Relaxed structures: amorphous Si67Zr17Y16 oxynitride with 33% N

A learned potential made each cell by melting and quenching, and DFT then relaxed it at 0 K.

A cell of the glass, with its volume free (N20O41Si25Y6Zr6), relaxed in r2SCAN+rVV10:
98
Lattice="10.7193 0 0 0 10.7193 0 0 0 10.7193" pbc="T T T"
O 0.709 4.216 0.149
Si 9.783 4.37 0.136
Si 8.486 7.098 0.056
O 6.471 10.334 0.077
O 9.567 0.226 0.183
Si 2.099 5.142 0.18
N 9.352 8.463 0.234
Y 7.943 1.579 0.327
Y 4.688 3.282 0.317
O 1.908 6.728 0.282
O 9.444 5.884 0.525
O 3.728 9.481 0.64
O 7.098 7.329 0.973
Si 2.488 10.512 1.025
N 6.425 4.669 1.179
N 9.071 3.401 1.337
Si 5.978 6.247 1.298
N 6.02 1.831 1.41
N 2.918 4.277 1.352
Y 1.046 2.27 1.522
O 4.532 6.778 1.542
O 1.452 9.374 1.72
Zr 2.68 7.733 1.804
Zr 5.31 10.527 1.84
Si 7.819 4.265 2.142
N 3.227 0.835 2.155
Y 9.83 9.659 2.185
O 10.623 0.973 2.804
O 1.448 6.383 2.829
O 7.572 10.31 2.782
O 8.234 5.625 2.894
Si 5.898 2.407 3
Si 3.097 4.123 3.022
N 4.498 3.24 3.236
O 4.664 9.141 3.25
O 7.281 3.296 3.427
O 1.865 3.045 3.475
O 9.461 7.98 3.473
N 5.688 0.979 3.943
Si 8.461 6.845 3.924
Zr 3.43 1.535 4.154
O 2.689 7.943 4.196
Si 7.179 0.167 4.265
Si 2.009 6.439 4.34
O 6.978 7.415 4.329
N 3.225 5.246 4.351
Si 3.874 9.012 4.661
Y 10.566 1.821 4.765
O 8.323 1.178 4.891
O 9.061 5.989 5.214
N 3.202 10.429 5.284
O 5.838 4.764 5.432
O 7.149 9.752 5.513
Si 4.265 4.559 5.55
O 0.961 6.323 5.561
O 1.855 1.719 5.7
Si 6.483 8.21 5.662
O 3.967 2.951 5.814
Zr 7.494 3.596 5.825
N 4.815 8.381 5.939
N 0.074 10.652 6.14
Si 10.22 6.535 6.215
Si 1.849 0.109 6.286
N 9.444 2.865 6.614
O 9.977 8.08 6.63
O 6.531 2.068 6.707
O 7.07 7.389 6.927
O 1.836 9.004 6.877
O 3.564 5.033 7.005
Y 8.627 0.739 7.121
Si 0.234 9.252 7.127
O 7.556 4.737 7.396
Zr 2.922 2.665 7.553
O 10.045 5.739 7.593
Zr 3.902 9.11 7.708
N 2.351 0.555 7.934
O 1.18 3.548 7.945
Si 10.343 3.099 8.06
O 5.594 0.112 8.219
Si 5.91 1.796 8.222
O 3.214 7.348 8.333
Si 8.683 5.281 8.393
Si 3.781 5.856 8.396
Si 6.488 7.048 8.426
O 10.493 1.567 8.717
O 5.381 5.849 8.681
N 4.587 2.607 8.813
N 0.063 9.748 8.772
O 8.099 9.865 8.835
N 5.653 8.442 8.888
O 7.337 1.783 9.014
Si 1.04 0.478 9.086
N 9.377 3.974 9.257
N 7.914 6.552 9.254
Si 6.463 9.836 9.27
O 3.054 4.918 9.55
Si 9.468 9.674 9.867
N 1.668 0.754 10.624

A cell of the glass, with its volume free (N20O41Si25Y6Zr6), relaxed in r2SCAN+rVV10:
98
Lattice="10.8451 0 0 0 10.8451 0 0 0 10.8451" pbc="T T T"
Si 5.9 4.942 0.345
N 0.019 10.713 0.344
Y 7.239 10.431 0.419
N 6.489 6.579 0.579
Si 8.207 6.719 0.662
N 7.029 3.763 0.811
Si 5.516 8.003 0.76
N 8.466 1.357 0.923
O 0.125 2.404 0.873
Si 3.354 6.062 1.003
Si 2.798 8.988 1.001
N 3.887 7.648 1.115
O 0.347 6.394 1.23
Si 10.053 1.02 1.293
O 4.553 4.984 1.377
O 8.813 7.992 1.508
O 8.693 5.551 1.702
O 1.422 8.438 1.711
O 2.95 10.434 1.68
Zr 0.115 4.38 1.982
O 6.026 8.91 2.065
Si 7.843 4.249 2.3
O 2.364 5.839 2.252
Si 1.164 7.018 2.628
N 9.273 3.527 2.843
O 7.879 10.291 2.857
N 10.19 0.872 3.086
Si 9.222 7.72 3.132
N 1.466 3.76 3.332
Y 3.802 4.049 3.406
O 6.687 4.63 3.368
Si 6.83 9.156 3.496
O 10.085 9.151 3.456
Y 1.414 10.021 3.46
N 10.552 6.662 3.612
Si 9.201 10.515 3.787
O 2.198 1.037 3.873
O 4.749 1.972 3.886
O 2.205 7.737 3.857
Si 9.576 2.314 3.958
N 7.718 7.768 3.969
O 8.164 1.887 4.598
O 4.011 5.789 4.555
O 6.135 10.129 4.609
Si 3.442 1.481 4.742
Si 1.253 3.459 5.004
Si 3.268 7.165 5.008
O 10.63 2.698 5.106
Y 6.517 5.955 5.074
O 4.626 8.061 5.156
Y 6.31 1.741 5.438
O 8.973 10.415 5.391
N 2.94 2.989 5.514
O 8.485 5.487 5.817
Zr 10.249 6.163 5.759
O 1.61 9.575 5.831
O 5.43 3.934 5.926
N 3.82 0.345 5.963
N 0.965 4.794 5.998
Zr 5.307 9.473 6.419
O 1.098 1.191 6.52
N 2.424 7.056 6.464
Si 2.28 0.032 6.553
O 10.129 8.074 6.676
Si 4.066 3.539 6.772
O 6.987 8.55 6.988
Zr 8.734 9.485 7.111
Si 1.928 5.568 7.167
O 6.291 0.411 7.371
Zr 1.171 8.369 7.576
O 4.755 2.43 7.797
N 3.197 4.572 7.858
Si 0.516 0.876 8.017
O 4.044 8.946 7.955
N 0.767 6.301 8.17
O 1.909 10.606 8.192
N 10.15 10.584 8.255
Si 5.564 1.263 8.632
N 0.728 2.072 9.118
O 4.29 0.367 9.282
Si 4.265 9.548 9.435
Si 3.547 4.349 9.548
O 0.253 8.509 9.581
O 9.009 3.053 9.803
O 5.167 4.69 9.761
N 6.598 1.535 9.884
O 8.589 9.462 9.896
Si 10.163 9.881 9.889
Zr 0.035 6.467 10.042
Si 10.605 2.97 10.104
O 8.907 6.521 10.075
O 2.807 9.351 10.24
O 3.174 2.989 10.321
N 5.568 9.097 10.346
O 2.8 5.641 10.374
Y 2.294 1.015 10.524
O 0.237 4.458 10.521
Si 7.741 2.443 10.704

A cell of the glass, with its volume free (N20O41Si24Y6Zr7), relaxed in r2SCAN+rVV10:
98
Lattice="10.8997 0 0 0 10.8997 0 0 0 10.8997" pbc="T T T"
Si 8.781 5.718 0.049
O 3.973 0.768 0.098
O 7.387 0.966 0.137
Si 5.801 6.688 0.079
Si 8.787 0.055 0.26
Zr 3.946 9.487 0.264
O 1.537 5.799 0.418
O 3.001 7.858 0.629
Zr 10.89 9.169 0.641
O 1.665 10.197 0.592
O 0.112 2.541 1.239
Y 2.22 1.103 1.511
Si 1.941 6.976 1.498
O 9.151 5.609 1.633
N 5.392 6.126 1.602
N 9.639 10.754 1.661
Y 5.834 2.091 1.805
N 0.364 7.612 1.915
O 3.852 10.261 2.195
Si 10.297 6.382 2.651
O 3.834 2.124 2.8
O 2.82 6.754 2.822
Si 4.284 6.047 2.893
N 7.064 3.374 3.061
O 0.351 5.179 3.104
Y 7.203 5.579 3.188
Si 9.902 0.182 3.254
O 3.736 4.541 3.275
N 0.646 0.633 3.387
Y 0.033 3.166 3.431
O 5.806 0.353 3.611
Si 4.339 10.47 3.708
N 9.16 6.884 3.798
N 8.852 1.334 3.919
Si 3.632 3.156 4.072
N 5.25 6.495 4.212
O 9.309 9.761 4.216
Si 8.023 2.798 4.302
O 4.532 9.064 4.443
O 7.076 8.71 4.466
O 3.082 0.15 4.584
Si 8.725 8.245 4.628
Si 1.621 0.851 4.704
O 9.278 3.826 4.734
N 2.117 2.63 4.801
Si 5.594 7.972 4.9
Zr 7.431 0.083 4.979
O 4.728 3.206 5.282
O 7.319 5.391 5.458
O 7.213 2.129 5.611
Zr 9.247 5.642 5.999
O 0.349 6.125 6.101
N 0.824 1.013 6.238
N 8.825 7.803 6.239
Y 5.251 5.407 6.294
O 5.856 10.862 6.306
Si 2.037 2.259 6.547
O 5.529 7.754 6.516
Zr 5.435 1.945 6.816
N 3.05 5.488 6.845
O 8.535 10.574 6.834
Si 1.624 6.469 7.039
N 3.45 1.616 7.251
O 1.787 8.111 7.287
Si 8.796 8.986 7.386
O 1.472 3.337 7.584
O 8.966 4.612 7.727
Zr 10.419 0.449 7.768
O 5.618 3.78 7.924
Y 5.441 9.422 7.951
N 10.309 9.367 7.963
Si 2.435 4.559 8.165
Si 0.985 8.953 8.446
O 7.546 8.664 8.462
N 1.34 5.748 8.621
O 1.354 10.595 8.564
O 5.795 0.889 8.754
O 7.977 2.301 8.786
Si 8.899 3.661 8.999
O 3.683 9.829 9.123
Zr 3.066 0.868 9.165
O 3.421 3.873 9.29
O 10.402 3.143 9.396
Si 5.055 4.104 9.471
Si 6.69 1.838 9.75
O 5.236 5.711 9.752
N 0.819 8.134 9.889
Si 0.768 6.439 9.998
O 9.97 0.826 10.147
O 10.071 6.157 10.139
O 1.575 1.807 10.238
Si 7.48 8.405 10.161
O 8.32 4.274 10.385
N 5.774 3.008 10.526
N 5.743 8.463 10.484
Si 0.038 2.168 10.577
N 8.727 9.378 10.646
N 7.53 6.795 10.713

A cell of the glass, with its volume free (N20O41Si25Y6Zr6), relaxed in r2SCAN+rVV10:
98
Lattice="10.8465 0 0 0 10.8465 0 0 0 10.8465" pbc="T T T"
O 2.668 2.672 0.22
N 2.116 6.294 0.162
Zr 9.611 0.772 0.398
O 8.094 6.213 0.437
N 3.794 8.564 0.373
O 7.597 8.854 0.778
N 0.839 0.64 0.894
Zr 0.248 6.687 0.852
N 5.346 0.368 1.009
N 6.458 4.125 1.032
N 9.233 3.178 1.128
Si 7.596 3.331 1.961
N 9.481 10.313 1.973
Si 8.113 9.38 2.208
O 7.195 1.803 2.325
O 10.662 5.348 2.417
N 1.036 7.937 2.425
Zr 0.634 10.088 2.412
Si 6.084 0.638 2.543
Si 9.951 3.867 2.531
Y 3.292 8.1 2.517
O 2.985 10.26 2.886
O 6.887 10.131 2.967
O 8.304 8.039 3.109
O 0.18 2.897 3.166
N 8.45 4.019 3.329
O 2.508 1.97 3.403
O 2.983 6.198 3.609
Si 3.452 0.708 3.788
N 5.134 1.014 3.946
O 0.432 0.36 4.07
Si 1.011 1.865 4.068
Zr 0.86 6.236 4.104
Si 7.744 7.734 4.583
O 6.121 7.56 4.718
O 4.836 4.635 4.849
Si 8.595 4.663 4.89
O 8.377 6.289 4.889
Si 3.444 5.452 5.012
O 2.93 0.461 5.329
O 4.122 8.995 5.271
N 10.208 4.762 5.449
O 0.607 7.601 5.409
N 1.963 4.864 5.474
Si 5.894 1.264 5.593
O 0.936 2.392 5.593
N 7.543 0.988 5.717
O 8.466 8.701 5.661
O 7.415 4.032 5.814
Si 5.05 7.78 5.944
O 3.787 6.724 6.004
Si 0.699 3.934 6.075
Si 5.792 4.207 6.132
Si 3.732 10.249 6.233
Zr 8.808 10.604 6.506
O 5.103 0.168 6.635
N 5.407 2.622 6.564
Y 9.674 6.885 6.875
O 5.642 5.354 7.235
Y 1.88 7.974 7.25
O 9.905 1.329 7.44
N 5.697 8.009 7.457
O 2.883 9.911 7.512
O 0.593 3.547 7.729
O 7.961 6.106 7.667
O 10.551 8.808 7.781
O 0.696 6.201 7.88
O 7.592 10.168 7.959
Y 3.838 1.793 8.134
Y 7.429 2.445 8.177
Si 6.489 6.506 8.242
Si 0.167 2.05 8.343
Si 6.452 9.147 8.567
O 3.266 3.905 8.736
O 3.115 6.943 8.804
O 1.539 1.426 8.972
Zr 1.76 5.157 9.149
N 7.145 7.818 9.334
Si 10.681 8.989 9.411
N 5.528 2.187 9.494
N 8.182 4.069 9.573
N 5.547 10.216 9.557
O 10.236 2.399 9.743
O 5.948 5.566 9.669
O 1.453 8.678 9.705
O 10.131 10.464 9.717
Si 2.742 7.687 10.22
O 3.186 0.219 10.283
Si 6.148 0.833 10.328
O 7.756 1.061 10.269
Si 9.594 3.782 10.382
O 10.831 4.84 10.428
N 9.892 7.863 10.414
Si 7.188 5 10.606
Si 8.189 7.719 10.61
Si 1.997 1.263 10.684
Y 4.48 3.815 10.664
Si 4.391 10.089 10.824

A cell of the glass, with its volume free (N20O41Si25Y6Zr6), relaxed in r2SCAN+rVV10:
98
Lattice="10.7929 0 0 0 10.7929 0 0 0 10.7929" pbc="T T T"
N 10.6 8.012 0.035
Zr 2.538 2.886 0.15
N 4.148 0.925 0.201
O 2.808 4.862 0.492
O 0.661 2.679 0.578
Si 7.522 8.821 0.624
N 8.6 10.129 0.553
O 7.451 4.676 0.688
Zr 0.066 9.887 0.704
N 8.268 7.208 0.894
N 8.686 2.212 1.013
Si 3.907 5.874 1.092
Y 4.084 9.445 1.152
O 6.064 2.353 1.386
Si 10.298 2.245 1.624
Si 7.432 3.235 1.574
Si 4.646 1.587 1.721
Si 9.909 7.371 1.738
O 3.216 7.171 1.819
O 6.301 8.934 1.76
O 1.918 9.227 1.849
O 0.62 6.587 1.859
O 10.652 0.722 2.114
N 3.437 2.698 2.105
O 4.706 5.109 2.333
Si 1.719 7.688 2.447
O 10.283 8.817 2.488
Y 6.86 6.122 2.601
O 4.776 0.294 2.692
O 10.412 3.14 2.96
N 7.389 3.893 3.126
O 9.064 6.581 3.105
Si 3.733 3.96 3.152
O 2.492 4.825 3.698
O 7.744 1.219 3.926
O 8.325 9.314 3.914
Y 6.396 10.179 3.855
Y 9.868 10.679 4.031
N 1.643 7.444 4.105
Si 7.702 2.794 4.347
O 4.562 3.41 4.426
Si 10.59 3.521 4.516
N 6.547 7.564 4.505
O 0.081 5.103 4.593
Si 1.533 5.835 4.56
Zr 8.577 7.571 4.77
O 0.978 2.603 5.192
O 1.03 10.715 5.197
N 9.132 3.179 5.275
Si 5.29 3.975 5.739
N 6.75 3.148 5.849
O 5.246 5.579 5.839
O 10.093 8.732 5.798
Si 1.41 1.272 6.024
Y 1.595 8.639 6.007
O 3.675 7.712 6.14
N 5.318 10.193 6.053
O 3.046 1.303 6.179
O 1.864 5.798 6.171
Zr 5.68 8.127 6.275
O 8.455 10.718 6.325
Si 8.241 3.834 6.578
O 8.229 5.482 6.554
Si 4.089 0.212 6.906
Si 9.063 9.354 6.954
O 4.256 3.777 7.072
Zr 3.59 5.954 7.066
N 7.904 8.064 7.062
O 0.533 1.199 7.416
Y 7.218 1.262 7.515
O 2.926 10.018 7.557
Si 8.447 6.59 7.785
O 8.329 3.087 7.964
O 10.027 6.608 8.035
N 4.767 1.243 8.125
O 1.317 8.267 8.218
O 9.904 9.827 8.233
Si 3.982 2.768 8.33
N 5.082 7.186 8.274
Si 10.749 0.376 8.707
O 2.486 2.899 8.862
O 2.708 6.208 8.994
Si 2.175 9.464 8.961
N 7.57 6.129 9.197
Si 3.851 7.281 9.512
O 9.646 1.133 9.625
Zr 0.497 6.681 9.571
Si 6.198 7.065 9.553
O 4.904 3.095 9.679
N 1.189 10.608 9.729
N 6.926 1.009 9.761
Si 5.323 1.42 9.854
O 6.664 8.566 10.017
N 3.295 8.761 9.982
O 9.933 5.355 10.456
Si 8.347 0.891 10.665
Si 8.404 5.763 10.656
N 4.951 6.59 10.74

A cell of the glass, with its volume free (N22O42Si26Y6Zr7), relaxed in r2SCAN+rVV10:
103
Lattice="10.9947 0 0 0 10.9947 0 0 0 10.9947" pbc="T T T"
N 2.752 0.688 0.031
O 9.9 7.482 0.026
Y 0.309 0.445 0.158
Si 2.932 9.761 0.248
O 8.805 0.155 0.275
O 7.512 8.742 0.253
Y 3.188 5.523 0.598
O 2.988 3.379 0.795
O 5.736 4.048 0.756
N 7.197 2.149 0.874
O 1.388 9.581 0.855
N 10.121 2.233 1.023
O 7.87 6.281 1.035
Si 3.049 1.86 1.231
Si 8.699 1.418 1.353
O 1.434 6.967 1.549
N 0.374 4.53 1.553
O 3.897 9.827 1.649
Si 5.802 2.728 1.814
N 4.615 1.515 1.888
N 6.544 10.485 2.001
Si 10.419 3.36 2.246
O 1.868 1.449 2.334
O 4.596 6.026 2.331
Si 8.624 5.794 2.383
Si 4.955 10.885 2.382
Si 0.582 5.902 2.484
N 8.865 4.092 2.55
N 10.027 6.631 2.835
O 8.887 9.068 2.909
N 8.68 0.842 3.016
Y 2.513 8.113 3.181
Si 7.806 10.306 3.169
N 6.014 3.544 3.33
Si 5.596 5.349 3.377
N 7.337 5.725 3.593
Si 10.087 8.171 3.617
O 0.554 8.801 3.611
Si 7.673 3.924 3.743
N 1.684 5.851 3.742
N 10.85 2.548 3.752
Si 1.473 1.916 3.853
O 4.587 10.72 3.965
Si 9.426 1.732 4.303
O 2.677 2.842 4.444
N 7.217 9.953 4.72
O 1.327 0.57 4.787
O 8.303 2.865 4.833
O 5.132 8.364 4.909
N 5.126 5.478 4.993
Y 7.369 7.496 5.106
O 9.554 7.845 5.147
Si 5.531 9.98 5.087
Si 1.911 6.064 5.337
O 2.711 7.526 5.391
Zr 4.064 3.776 5.541
O 9.778 0.708 5.581
Si 0.387 0.555 6.101
O 0.616 6.01 6.336
N 2.976 5.176 6.438
Zr 4.507 6.967 6.354
O 5.488 10.669 6.523
O 8.213 6.02 6.584
O 0.666 1.921 6.907
Y 7.71 10.692 6.901
O 0.638 10.286 7.048
Zr 9.985 6.942 7.07
O 6.419 8.026 7.09
O 4.822 3.066 7.465
O 9.465 9.002 7.52
O 7.295 1.666 7.667
O 5.698 5.58 7.71
O 3.397 7.396 8.107
Si 10.959 9.282 8.164
Si 1.332 2.283 8.342
Zr 1.837 5.874 8.255
O 2.763 1.513 8.43
Si 5.957 2.065 8.435
Zr 7.887 5.149 8.401
O 9.9 5.264 8.421
N 0.595 7.706 8.403
O 1.35 3.884 8.471
Si 4.96 4.428 8.557
Si 6.762 8.197 8.679
O 7.234 9.769 8.878
N 6.311 3.6 9.267
N 7.813 6.997 9.297
O 3.712 4.962 9.379
Si 3.827 8.293 9.421
Si 3.63 0.615 9.513
N 5.295 0.987 9.532
N 3.398 9.927 9.506
O 0.318 1.918 9.551
O 5.42 8.079 9.558
O 0.013 9.874 9.655
O 1.273 5.83 10.207
Y 10.774 4.065 10.299
O 8.445 4.215 10.377
Zr 0.794 7.89 10.642
Si 7.038 3.548 10.832
Zr 6.943 10.561 10.826
Si 8.305 7.39 10.906
N 3.066 7.903 10.864
